Relaxed point defects in Cd3Zn7Cl16 (P21/m)

Each is one defect in a periodic cell, named by the atoms that it adds and removes. Nearby atoms may have rearranged, and its site needn't be the most stable one. Unless it was free, the lattice is the bulk crystal's, which may come from another functional.

One Cd vacancy (Cd17Cl96Zn42), relaxed in r2SCAN+rVV10:
155
Lattice="0 11.022 0 -0.3049 22.044 11.0241 30.9585 0 -0.2058" pbc="T T T"
Zn 23.977 0.918 -0.064
Cd 17.475 2.79 -0.104
Zn 23.946 4.593 -0.087
Cd 17.493 6.429 -0.075
Zn 23.946 8.266 -0.087
Cd 17.475 10.069 -0.104
Cl 10.746 4.584 0.03
Cl 10.746 8.275 0.03
Cl 10.907 0.918 0.066
Cl 4.806 2.753 0.437
Cl 4.795 6.429 0.44
Cl 4.806 10.106 0.437
Cl 29.608 4.592 0.628
Cl 29.608 8.267 0.628
Cl 29.624 11.94 0.629
Cl 23.485 2.758 1.183
Zn 27.419 4.592 1.229
Cl 23.473 6.429 1.173
Zn 27.419 8.267 1.229
Cl 23.485 10.101 1.183
Zn 27.439 11.94 1.236
Zn 10.527 6.429 1.605
Zn 10.547 10.185 1.551
Zn 10.547 13.696 1.551
Cl 17.52 4.586 1.809
Cl 8.2 6.429 1.783
Cl 17.52 8.273 1.809
Cl 8.213 10.105 1.787
Cl 17.509 11.94 1.804
Cl 8.213 13.776 1.787
Cd 14.833 4.558 1.896
Cd 14.833 8.301 1.896
Cl 2.089 4.592 2.133
Cl 2.089 8.267 2.133
Cl 2.101 11.94 2.135
Cl 26.934 6.429 2.48
Zn 30.862 8.267 2.528
Cl 26.942 10.104 2.483
Zn 30.875 11.94 2.532
Cl 26.942 13.777 2.483
Zn 30.862 15.614 2.528
Cl 20.845 8.249 2.923
Cl 20.875 11.94 2.876
Cl 20.845 15.631 2.923
Cl 5.497 8.267 3.446
Cl 5.497 15.614 3.446
Cl 5.51 11.94 3.451
Cd 12.022 17.451 3.622
Cd 11.931 10.117 3.653
Cd 11.931 13.764 3.653
Cl 14.752 17.451 3.722
Cl 30.376 10.104 3.778
Cl 30.376 13.777 3.778
Cl 30.371 17.451 3.777
Cl 14.761 10.049 3.862
Cl 14.761 13.832 3.862
Zn 3.313 8.267 4.049
Zn 3.313 15.614 4.049
Zn 20.504 10.11 4.148
Zn 3.326 11.94 4.052
Cd 16.393 11.94 4.128
Zn 20.504 13.771 4.148
Cl 24.331 11.94 4.177
Cl 24.337 15.612 4.172
Zn 20.459 17.451 4.229
Cl 24.337 19.291 4.172
Cl 8.889 15.615 4.745
Cl 8.889 19.288 4.745
Cl 8.909 11.94 4.774
Cl 18.378 13.715 5.062
Cl 18.378 21.188 5.062
Cl 18.386 17.451 5.151
Cl 2.833 13.777 5.3
Cl 2.829 17.451 5.299
Cl 2.833 21.126 5.3
Zn 6.712 11.94 5.369
Zn 6.699 15.614 5.364
Zn 6.699 19.289 5.364
Cl 27.772 11.94 5.486
Zn 23.952 13.78 5.454
Cl 27.777 15.614 5.484
Zn 23.964 17.451 5.451
Cl 27.777 19.289 5.484
Zn 23.952 21.123 5.454
Cl 12.266 11.94 5.69
Cl 12.257 15.626 5.661
Cl 12.257 19.277 5.661
Cl 21.731 13.772 6.055
Cl 21.767 17.451 6.085
Cl 21.731 21.131 6.055
Cl 6.267 13.778 6.628
Zn 10.193 15.614 6.623
Cl 6.267 17.451 6.626
Zn 10.193 19.289 6.623
Cl 6.267 21.125 6.628
Zn 10.208 22.962 6.669
Zn 27.36 17.451 6.755
Zn 27.352 21.125 6.755
Cl 15.98 22.962 6.844
Zn 27.352 24.8 6.755
Cl 15.908 15.616 6.93
Cl 15.908 19.287 6.93
Cl 0.235 15.614 7.005
Cl 0.235 19.289 7.005
Cl 0.234 22.962 7.006
Cd 18.51 15.669 7.268
Cd 18.51 19.234 7.268
Cd 18.646 22.962 7.314
Cl 25.158 17.451 7.36
Cl 25.147 21.125 7.36
Cl 25.147 24.8 7.36
Cl 9.781 17.451 7.884
Cl 9.77 21.113 7.894
Cl 9.77 24.812 7.894
Zn -0.19 17.451 8.274
Cl 3.668 19.288 8.305
Zn -0.191 21.125 8.275
Cl 3.672 22.962 8.305
Zn -0.191 24.8 8.275
Cl 3.668 26.637 8.305
Cl 28.56 21.125 8.665
Cl 28.56 24.8 8.665
Cl 28.562 28.473 8.666
Cl 13.106 21.125 8.809
Cd 15.586 21.114 8.815
Cl 13.106 24.8 8.809
Cd 15.586 24.81 8.815
Cd 15.652 28.473 8.799
Cl 22.443 19.3 9.014
Cl 22.473 22.962 9.035
Cl 22.443 26.625 9.014
Cl 13.098 28.473 8.978
Zn 20.137 19.293 9.187
Zn 20.137 26.632 9.187
Zn 20.187 22.962 9.29
Zn 3.254 21.126 9.579
Cl 7.155 22.962 9.613
Zn 3.254 24.799 9.579
Cl 7.133 26.636 9.613
Zn 3.248 28.473 9.578
Cl 7.133 30.311 9.613
Cl 1.041 21.125 10.172
Cl 1.041 24.8 10.172
Cl 1.037 28.473 10.173
Cl 25.869 22.962 10.368
Cl 25.848 26.636 10.363
Cl 25.848 30.311 10.363
Cd 13.049 26.442 10.745
Cd 13.049 30.505 10.745
Cl 19.864 24.812 10.791
Cl 19.868 28.473 10.757
Cl 19.864 32.135 10.791
Zn 6.734 24.794 10.896
Zn 6.716 28.473 10.889
Zn 6.734 32.153 10.896
